Relaxed structures: Pm-3m RbCaF3(110) on R-3m TlBiTe2(10-14)

3 cells of RbCaF3(110) on 2 of TlBiTe2(10-14), with [001] along [1-210]; the film is strained by +2.1% and −0.2% in the plane and −0.2% along its normal. The learned potential PET-MAD placed the film on the substrate, for up to three pairs of terminations. DFT then relaxed up to 6 Å on each side of the interface, with the rest of the substrate held and the rest of the film rigid, and the same atoms of each slab alone.

The interface (14 Bi, 18 Ca, 54 F, 18 Rb, 28 Te and 14 Tl atoms), relaxed in r2SCAN+rVV10:
146
Lattice="4.5315 0 0 0 18.7896 0 0 0 53.76" pbc="T T F"
Tl 4.528 5.733 6.999
Te 2.26 8.278 7.016
Tl 4.528 15.128 6.999
Te 2.26 17.673 7.016
Te 2.261 3.242 7.221
Te 2.261 12.637 7.221
Bi 4.526 0.942 7.327
Bi 4.526 10.336 7.327
Te 4.528 1.076 10.277
Bi 2.262 3.339 10.267
Tl 2.265 7.952 10.306
Te 4.528 10.471 10.277
Bi 2.262 12.734 10.267
Tl 2.265 17.347 10.306
Te 4.529 5.478 10.416
Te 4.529 14.872 10.416
Te 2.266 3.151 13.514
Te 2.266 12.546 13.514
Tl 0 0.652 13.615
Bi 0 5.349 13.615
Tl 0 10.047 13.615
Bi 0 14.744 13.615
Te 2.266 7.547 13.716
Te 2.266 16.942 13.716
Te 0 5.337 16.773
Te 0 14.732 16.773
Tl 2.266 2.838 16.874
Bi 2.266 7.535 16.874
Tl 2.266 12.232 16.874
Bi 2.266 16.93 16.874
Te 0 0.338 16.975
Te 0 9.733 16.975
Te 2.266 7.523 20.032
Te 2.266 16.918 20.032
Bi 0 0.326 20.133
Tl 0 5.023 20.133
Bi 0 9.721 20.133
Tl 0 14.418 20.133
Te 2.266 2.524 20.234
Te 2.266 11.919 20.234
Te 4.524 0.229 23.235
Tl 2.256 7.098 23.297
Te 4.522 9.614 23.334
Te 4.523 4.595 23.432
Bi 2.252 11.779 23.429
Bi 2.26 2.377 23.459
Te 4.519 14.018 23.593
Tl 2.256 16.509 23.771
Bi 4.511 4.882 26.426
Te 2.249 6.962 26.485
Tl 4.513 9.244 26.548
Te 2.247 11.656 26.489
Bi 4.487 13.786 26.617
Tl 4.509 18.675 26.641
Te 2.257 2.563 26.668
Te 2.263 15.953 27.148
F 4.462 5.741 28.824
F 4.438 12.547 29.008
F 4.418 18.674 29.118
Ca 4.412 10.566 30.032
F 2.146 10.393 30.143
Ca 4.389 16.724 30.122
Ca 4.403 4.064 30.17
Rb 2.152 7.056 30.151
Rb 2.156 13.537 30.235
Rb 2.147 0.863 30.281
F 2.14 4.005 30.362
F 2.123 16.691 30.492
F 4.412 8.655 31.304
F 4.409 2.299 31.442
F 4.405 14.883 31.4
F 4.398 5.502 31.818
F 4.403 11.73 31.863
F 4.385 17.974 31.921
Ca 4.405 7.298 33.14
Ca 4.401 0.984 33.205
F 2.139 7.325 33.169
Rb 2.139 10.437 33.215
F 2.139 13.541 33.216
Ca 4.405 13.54 33.177
F 2.136 1.064 33.264
Rb 2.136 4.139 33.287
Rb 2.129 16.692 33.276
F 4.403 2.587 34.747
F 4.403 5.719 34.747
F 4.403 8.851 34.747
F 4.403 11.982 34.747
F 4.403 15.114 34.747
F 4.403 18.245 34.747
Rb 2.138 1.022 36.312
F 2.138 4.153 36.312
Ca 4.403 4.153 36.312
Rb 2.138 7.285 36.312
F 2.138 10.416 36.312
Ca 4.403 10.416 36.312
Rb 2.138 13.548 36.312
F 2.138 16.68 36.312
Ca 4.403 16.68 36.312
F 4.403 2.587 37.877
F 4.403 5.719 37.877
F 4.403 8.851 37.877
F 4.403 11.982 37.877
F 4.403 15.114 37.877
F 4.403 18.245 37.877
F 2.138 1.022 39.442
Ca 4.403 1.022 39.442
Rb 2.138 4.153 39.442
F 2.138 7.285 39.442
Ca 4.403 7.285 39.442
Rb 2.138 10.416 39.442
F 2.138 13.548 39.442
Ca 4.403 13.548 39.442
Rb 2.138 16.68 39.442
F 4.403 2.587 41.007
F 4.403 5.719 41.007
F 4.403 8.851 41.007
F 4.403 11.982 41.007
F 4.403 15.114 41.007
F 4.403 18.245 41.007
Rb 2.14 0.984 42.498
Rb 2.14 7.248 42.498
Rb 2.14 13.511 42.498
Ca 4.406 4.138 42.592
F 2.139 4.19 42.568
Ca 4.406 10.401 42.592
F 2.139 10.453 42.568
F 2.139 16.716 42.568
Ca 4.406 16.665 42.592
F 4.402 2.296 43.852
F 4.402 8.559 43.852
F 4.402 14.822 43.852
F 4.403 5.524 44.359
F 4.403 11.787 44.359
F 4.403 18.051 44.359
Rb 2.138 4.074 45.596
Rb 2.138 10.337 45.596
Rb 2.138 16.6 45.596
F 2.14 0.807 45.715
Ca 4.407 1.105 45.662
F 2.14 7.07 45.715
Ca 4.407 7.368 45.662
F 2.14 13.333 45.715
Ca 4.407 13.631 45.662
F 4.402 2.986 46.698
F 4.402 9.249 46.698
F 4.402 15.512 46.698

The strained slab of Pm-3m RbCaF3(110) alone (18 Ca, 54 F and 18 Rb atoms), relaxed in r2SCAN+rVV10:
90
Lattice="4.5315 0 0 0 18.7896 0 0 0 30.72" pbc="T T F"
F 4.394 6.137 6.564
F 4.397 12.401 6.565
F 4.393 18.666 6.565
F 2.127 16.509 7.549
Rb 2.127 0.975 7.618
F 2.126 3.982 7.552
Ca 4.391 4.26 7.584
Rb 2.128 7.236 7.618
F 2.127 10.245 7.551
Ca 4.393 10.523 7.585
Rb 2.131 13.502 7.615
Ca 4.392 16.787 7.584
F 4.391 2.413 8.883
F 4.393 8.676 8.881
F 4.392 14.94 8.882
F 4.387 5.441 9.402
F 4.386 11.703 9.402
F 4.39 17.967 9.402
Ca 4.39 1.028 10.643
Ca 4.39 7.292 10.643
Ca 4.39 13.555 10.642
F 2.125 1.063 10.664
Rb 2.124 4.151 10.743
F 2.124 7.326 10.664
Rb 2.123 10.415 10.743
F 2.124 13.59 10.664
Rb 2.125 16.678 10.745
F 4.39 2.609 12.227
F 4.39 5.741 12.227
F 4.39 8.872 12.227
F 4.39 12.004 12.227
F 4.39 15.135 12.227
F 4.39 18.267 12.227
Rb 2.124 1.043 13.792
F 2.124 4.175 13.792
Ca 4.39 4.175 13.792
Rb 2.124 7.306 13.792
F 2.124 10.438 13.792
Ca 4.39 10.438 13.792
Rb 2.124 13.57 13.792
F 2.124 16.701 13.792
Ca 4.39 16.701 13.792
F 4.39 2.609 15.357
F 4.39 5.741 15.357
F 4.39 8.872 15.357
F 4.39 12.004 15.357
F 4.39 15.135 15.357
F 4.39 18.267 15.357
F 2.124 1.043 16.922
Ca 4.39 1.043 16.922
Rb 2.124 4.175 16.922
F 2.124 7.306 16.922
Ca 4.39 7.306 16.922
Rb 2.124 10.438 16.922
F 2.124 13.57 16.922
Ca 4.39 13.57 16.922
Rb 2.124 16.701 16.922
F 4.39 2.609 18.487
F 4.39 5.741 18.487
F 4.39 8.872 18.487
F 4.39 12.004 18.487
F 4.39 15.135 18.487
F 4.39 18.267 18.487
Rb 2.127 1.006 19.978
F 2.126 4.211 20.048
Rb 2.127 7.269 19.978
F 2.126 10.474 20.048
Rb 2.127 13.532 19.978
F 2.126 16.738 20.048
Ca 4.392 4.16 20.072
Ca 4.392 10.423 20.072
Ca 4.392 16.686 20.072
F 4.389 2.317 21.332
F 4.389 8.58 21.332
F 4.389 14.844 21.332
F 4.389 5.546 21.839
F 4.389 11.809 21.839
F 4.389 18.072 21.839
Ca 4.393 1.126 23.142
Rb 2.125 4.095 23.076
Ca 4.393 7.389 23.142
Rb 2.125 10.359 23.076
Ca 4.393 13.653 23.142
Rb 2.125 16.622 23.076
F 2.127 0.829 23.195
F 2.127 7.092 23.195
F 2.127 13.355 23.195
F 4.389 3.007 24.177
F 4.389 9.271 24.177
F 4.389 15.534 24.177
